Relaxed surfaces of HgAl2S4 (I-4)

Miller indices refer to the conventional cell with roughly a = 5.5 Å, c = 10.2 Å. A slab's termination, or an adsorbate's site, needn't be the most stable one. Unless it was free, the lattice is the bulk crystal's, which may come from another functional.

A (100) slab (8 Al, 4 Hg and 16 S atoms), relaxed in r2SCAN+rVV10:
28
Lattice="5.5381 0 0 0 10.1851 0 0 0 25.4353" pbc="T T F"
S 3.749 1.086 6.957
S 1.363 3.808 7.248
Al 2.792 2.493 8.335
Hg 5.408 0.71 8.566
Al 0.342 4.671 8.917
S 4.131 3.71 9.792
S 1.228 6.477 9.836
S 1.624 1.411 10.045
S 4.113 8.798 10.05
Al 5.506 7.645 11.336
Al 2.787 10.085 11.281
Hg 2.777 5.17 11.45
S 3.966 1.38 12.554
S 1.499 8.763 12.578
S 1.27 3.671 12.857
S 4.341 6.472 12.881
Hg 5.53 0.078 13.986
Al 2.801 2.553 14.1
Al 5.521 4.993 14.154
S 4.194 3.706 15.385
S 1.145 6.503 15.39
S 1.541 1.384 15.599
S 4.176 8.803 15.643
Al 2.427 9.764 16.518
Hg 2.899 5.803 16.87
Al 5.515 7.586 17.1
S 1.406 8.901 18.187
S 4.558 6.179 18.479

A (100) slab with CO added as an adsorbate (16 Al, 1 C, 8 Hg, 1 O and 32 S atoms), relaxed in r2SCAN+rVV10 with the first 28 atoms held:
58
Lattice="-11.0762 0 0 -5.5381 -10.1851 0 0 0 25.4353" pbc="T T F"
S -12.865 -9.099 5.707
S -7.327 -9.099 5.707
S -9.713 -6.377 5.998
S -4.175 -6.377 5.998
Al -13.823 -7.692 7.085
Al -8.284 -7.692 7.085
Hg -11.206 -9.475 7.316
Hg -5.668 -9.475 7.316
Al -10.734 -5.514 7.667
Al -5.196 -5.514 7.667
S -12.483 -6.475 8.542
S -6.945 -6.475 8.542
S -9.848 -3.709 8.586
S -4.31 -3.709 8.586
S -14.99 -8.774 8.795
S -9.452 -8.774 8.795
S -6.963 -1.387 8.8
S -1.425 -1.387 8.8
Al -8.29 -0.1 10.031
Al -2.752 -0.1 10.031
Al -11.109 -2.54 10.086
Al -5.571 -2.54 10.086
Hg -8.299 -5.015 10.2
Hg -2.761 -5.015 10.2
S -12.649 -8.805 11.304
S -7.11 -8.805 11.304
S -9.577 -1.422 11.328
S -4.039 -1.422 11.328
S -9.81 -6.516 11.597
S -4.277 -6.509 11.604
S -12.273 -3.716 11.629
S -6.738 -3.712 11.634
Hg -5.589 -10.161 12.748
Hg -11.056 -10.095 12.736
Al -13.821 -7.631 12.839
Al -8.283 -7.63 12.845
Al -11.097 -5.2 12.896
Al -5.557 -5.188 12.908
S -12.43 -6.479 14.131
S -6.892 -6.476 14.139
S -9.923 -3.679 14.117
S -4.397 -3.671 14.133
S -15.095 -8.796 14.334
S -9.534 -8.791 14.341
S -6.894 -1.353 14.404
S -1.425 -1.432 14.359
Al -8.654 -0.401 15.255
Al -2.949 -0.251 15.443
Hg -2.646 -4.37 15.608
Hg -8.164 -4.335 15.606
Al -11.115 -2.595 15.8
Al -5.531 -2.556 15.844
C -7.288 -9.179 16.695
S -9.729 -1.242 16.909
S -4.117 -1.256 16.961
S -12.047 -3.999 17.204
S -6.507 -3.968 17.217
O -6.709 -8.507 17.378

A (100) slab with CO added as an adsorbate (16 Al, 1 C, 8 Hg, 1 O and 32 S atoms), relaxed in r2SCAN+rVV10 with the first 28 atoms held:
58
Lattice="-11.0762 0 0 -5.5381 -10.1851 0 0 0 25.4353" pbc="T T F"
S -12.865 -9.099 5.707
S -7.327 -9.099 5.707
S -9.713 -6.377 5.998
S -4.175 -6.377 5.998
Al -13.823 -7.692 7.085
Al -8.284 -7.692 7.085
Hg -11.206 -9.475 7.316
Hg -5.668 -9.475 7.316
Al -10.734 -5.514 7.667
Al -5.196 -5.514 7.667
S -12.483 -6.475 8.542
S -6.945 -6.475 8.542
S -9.848 -3.709 8.586
S -4.31 -3.709 8.586
S -14.99 -8.774 8.795
S -9.452 -8.774 8.795
S -6.963 -1.387 8.8
S -1.425 -1.387 8.8
Al -8.29 -0.1 10.031
Al -2.752 -0.1 10.031
Al -11.109 -2.54 10.086
Al -5.571 -2.54 10.086
Hg -8.299 -5.015 10.2
Hg -2.761 -5.015 10.2
S -12.649 -8.805 11.304
S -7.11 -8.805 11.304
S -9.577 -1.422 11.328
S -4.039 -1.422 11.328
S -9.802 -6.514 11.614
S -4.273 -6.508 11.609
S -12.274 -3.713 11.631
S -6.737 -3.711 11.63
Hg -11.084 -10.109 12.737
Hg -5.567 -10.131 12.735
Al -13.822 -7.635 12.843
Al -8.268 -7.63 12.856
Al -11.098 -5.194 12.905
Al -5.548 -5.175 12.913
S -12.421 -6.493 14.133
S -6.874 -6.473 14.142
S -9.948 -3.684 14.15
S -4.363 -3.679 14.138
S -15.074 -8.821 14.334
S -9.534 -8.799 14.35
S -6.896 -1.397 14.387
S -1.377 -1.39 14.392
Al -8.651 -0.443 15.255
Al -3.118 -0.423 15.271
Hg -8.186 -4.367 15.621
Hg -2.653 -4.497 15.656
Al -5.54 -2.608 15.835
Al -11.128 -2.603 15.858
C -4.178 -6.487 16.94
S -9.68 -1.287 16.928
S -4.143 -1.277 16.942
S -6.518 -4.001 17.223
S -12.07 -3.994 17.252
O -4.609 -7.219 17.677
